Relaxed surfaces of Ti4Ni2O (Fd-3m)

Miller indices refer to the conventional cell with roughly a = 11.3 Å. A slab's termination, or an adsorbate's site, needn't be the most stable one. Unless it was free, the lattice is the bulk crystal's, which may come from another functional.

A (111) slab (16 Ni, 8 O and 32 Ti atoms, net moment 21.6 μB), relaxed in r2SCAN with the first 28 atoms held:
56
Lattice="7.9799 0 0 -3.9899 6.9108 0 0 0 26.2024" pbc="T T F"
Ti 5.985 1.152 6.347
Ti 0.539 2.615 6.297
Ti 3.451 2.615 6.297
Ti 1.995 5.137 6.297
O 1.995 1.137 6.437
O -0.013 4.614 6.437
O 4.003 4.614 6.437
Ti -1.995 4.102 6.865
Ti -3.43 6.587 6.865
Ti -0.56 6.587 6.865
Ni -0.699 1.9 8.325
Ni 4.689 1.9 8.325
Ni 1.995 6.566 8.325
Ti 1.995 1.738 8.536
Ti 0.508 4.314 8.536
Ti 3.482 4.314 8.536
Ni -1.995 5.759 8.876
Ti 0 0 9.738
Ti 3.99 0 9.738
Ti -1.995 3.455 9.738
O 1.995 3.455 9.738
Ni 5.985 1.152 10.526
Ti 0.531 2.61 10.987
Ti 3.458 2.61 10.987
Ti 1.995 5.145 10.987
Ni 1.995 0.359 11.087
Ni -0.687 5.004 11.087
Ni 4.677 5.004 11.087
Ti 4.528 0.311 12.611
Ti 7.442 0.311 12.611
Ti 5.985 2.834 12.611
O -0.006 2.3 12.993
O 3.996 2.3 12.993
Ti -1.995 5.759 12.996
O 1.995 5.766 12.993
Ti 1.995 1.761 13.375
Ti 0.527 4.303 13.375
Ti 3.463 4.303 13.375
Ni -1.995 4.219 14.887
Ni -3.329 6.529 14.887
Ni -0.661 6.529 14.887
Ti -0.521 2.003 15.039
Ti 4.511 2.003 15.039
Ti 1.995 6.361 15.039
Ni 1.995 3.455 15.303
Ti 1.995 1.182 16.212
Ti 0.026 4.592 16.212
Ti 3.964 4.592 16.212
O 5.985 1.152 16.311
Ni -1.995 5.759 16.934
Ti 4.461 0.272 17.43
Ti 7.509 0.272 17.43
Ti 5.985 2.912 17.43
Ni 0.688 2.701 17.499
Ni 3.302 2.701 17.499
Ni 1.995 4.965 17.499

A (111) slab (16 Ni, 8 O and 32 Ti atoms, net moment 21.6 μB), relaxed in r2SCAN with the first 28 atoms held:
56
Lattice="7.9799 0 0 -3.9899 6.9108 0 0 0 26.2024" pbc="T T F"
Ni 0.687 2.7 6.2
Ni 3.303 2.7 6.2
Ni 1.995 4.966 6.2
Ti 4.461 0.272 6.271
Ti 7.509 0.272 6.271
Ti 5.985 2.912 6.271
Ni -1.995 5.759 6.765
O 5.985 1.152 7.389
Ti 1.995 1.182 7.489
Ti 0.026 4.592 7.489
Ti 3.964 4.592 7.489
Ni 1.995 3.455 8.392
Ti -0.521 2.003 8.661
Ti 4.511 2.003 8.661
Ti 1.995 6.361 8.661
Ni -1.995 4.22 8.812
Ni -3.328 6.529 8.812
Ni -0.662 6.529 8.812
Ti 1.995 1.765 10.326
Ti 0.531 4.3 10.326
Ti 3.458 4.3 10.326
O 0 2.304 10.706
O 3.99 2.304 10.706
Ti -1.995 5.759 10.706
O 1.995 5.759 10.706
Ti 4.521 0.307 11.087
Ti 7.448 0.307 11.087
Ti 5.985 2.842 11.087
Ni 1.995 0.361 12.621
Ni -0.685 5.003 12.621
Ni 4.675 5.003 12.621
Ti 0.529 2.609 12.713
Ti 3.461 2.609 12.713
Ti 1.995 5.148 12.713
Ni 5.985 1.152 13.144
Ti 4.01 0.012 13.966
Ti 7.96 0.012 13.966
Ti 5.985 3.432 13.966
O 1.995 3.455 13.956
Ni -1.995 5.759 14.81
Ti 1.995 1.737 15.162
Ti 0.506 4.315 15.162
Ti 3.483 4.315 15.162
Ni -0.699 1.9 15.387
Ni 4.689 1.9 15.387
Ni 1.995 6.566 15.387
Ti -1.995 4.103 16.835
Ti -3.429 6.587 16.835
Ti -0.561 6.587 16.835
O 1.995 1.136 17.263
O -0.013 4.615 17.263
O 4.003 4.615 17.263
Ti 5.985 1.152 17.362
Ti 0.541 2.616 17.402
Ti 3.449 2.616 17.402
Ti 1.995 5.135 17.402

A (111) slab with CO added as an adsorbate (1 C, 16 Ni, 9 O and 32 Ti atoms, net moment 20.3 μB), relaxed in r2SCAN with the first 28 atoms held:
58
Lattice="7.9799 0 0 -3.9899 6.9108 0 0 0 26.2024" pbc="T T F"
Ni 0.687 2.7 6.2
Ni 3.303 2.7 6.2
Ni 1.995 4.966 6.2
Ti 4.461 0.272 6.271
Ti 7.509 0.272 6.271
Ti 5.985 2.912 6.271
Ni -1.995 5.759 6.765
O 5.985 1.152 7.389
Ti 1.995 1.182 7.489
Ti 0.026 4.592 7.489
Ti 3.964 4.592 7.489
Ni 1.995 3.455 8.392
Ti -0.521 2.003 8.661
Ti 4.511 2.003 8.661
Ti 1.995 6.361 8.661
Ni -1.995 4.22 8.812
Ni -3.328 6.529 8.812
Ni -0.662 6.529 8.812
Ti 1.995 1.765 10.326
Ti 0.531 4.3 10.326
Ti 3.458 4.3 10.326
O 0 2.304 10.706
O 3.99 2.304 10.706
Ti -1.995 5.759 10.706
O 1.995 5.759 10.706
Ti 4.521 0.307 11.087
Ti 7.448 0.307 11.087
Ti 5.985 2.842 11.087
Ni 1.984 0.357 12.622
Ni -0.686 5.003 12.61
Ni 4.674 5.008 12.623
Ti 0.531 2.608 12.715
Ti 3.46 2.606 12.713
Ti 1.994 5.149 12.708
Ni 5.988 1.15 13.162
Ti 7.958 0.007 13.986
Ti -1.979 3.443 13.963
O 1.998 3.451 13.954
Ti 0.013 6.909 13.96
Ni -1.998 5.765 14.793
Ti 3.48 4.326 15.144
Ti 1.976 1.736 15.175
Ti 0.551 4.313 15.202
Ni 4.68 1.899 15.323
Ni -0.686 1.916 15.387
Ni 1.965 6.578 15.38
Ti -1.989 4.121 16.794
Ti -0.575 6.559 16.797
Ti -3.473 6.593 16.969
O 4.026 4.527 17.149
O 2.05 1.117 17.238
Ti 5.904 1.23 17.349
O 0.031 4.603 17.28
Ti 3.427 2.603 17.373
Ti 0.508 2.595 17.485
Ti 2.096 5.217 17.564
O -0.332 1.005 18.503
C 2.969 6.727 18.454
